Relaxed crystal structures

RhIrBe2 (I4/mmm), relaxed in r2SCAN:
{"group": "I4/mmm", "cell": {"a": 3.924, "c": 11.095}, "sites": [["Be", "4c", 0, 0.5, 0], ["Be", "4d", 0, 0.5, 0.25], ["Rh", "4e", 0, 0, 0.1256], ["Ir", "4e", 0, 0, 0.3756]]}

RhIrBeAl (I4/mmm), relaxed in r2SCAN:
{"group": "I4/mmm", "cell": {"a": 4.088, "c": 11.587}, "sites": [["Rh", "4c", 0, 0.5, 0], ["Ir", "4d", 0, 0.5, 0.25], ["Be", "4e", 0, 0, 0.125], ["Al", "4e", 0, 0, 0.3742]]}

OsRhAl2 (I4/mmm), relaxed in r2SCAN:
{"group": "I4/mmm", "cell": {"a": 4.221, "c": 11.954}, "sites": [["Al", "4c", 0, 0.5, 0], ["Al", "4d", 0, 0.5, 0.25], ["Rh", "4e", 0, 0, 0.1251], ["Os", "4e", 0, 0, 0.3752]]}

OsRhBeSi (I4/mmm), relaxed in r2SCAN:
{"group": "I4/mmm", "cell": {"a": 4.048, "c": 11.422}, "sites": [["Rh", "4c", 0, 0.5, 0], ["Os", "4d", 0, 0.5, 0.25], ["Be", "4e", 0, 0, 0.1234], ["Si", "4e", 0, 0, 0.3678]]}

Re2RhAl2 (I4/mmm), no spin, relaxed in r2SCAN:
{"group": "I4/mmm", "cell": {"a": 2.976, "c": 15.573}, "sites": [["Rh", "2a", 0, 0, 0], ["Al", "4e", 0, 0, 0.4043], ["Re", "4e", 0, 0, 0.1997]]}

Re2Rh2IrAl4 (I4/mmm), no spin, relaxed in r2SCAN:
{"group": "I4/mmm", "cell": {"a": 2.977, "c": 27.528}, "sites": [["Ir", "2a", 0, 0, 0], ["Al", "4e", 0, 0, 0.4451], ["Rh", "4e", 0, 0, 0.1082], ["Al", "4e", 0, 0, 0.337], ["Re", "4e", 0, 0, 0.2212]]}

Re2OsRh2Al4 (I4/mmm), relaxed in r2SCAN:
{"group": "I4/mmm", "cell": {"a": 2.991, "c": 27.41}, "sites": [["Os", "2a", 0, 0, 0], ["Al", "4e", 0, 0, 0.4473], ["Rh", "4e", 0, 0, 0.1092], ["Al", "4e", 0, 0, 0.3381], ["Re", "4e", 0, 0, 0.2221]]}
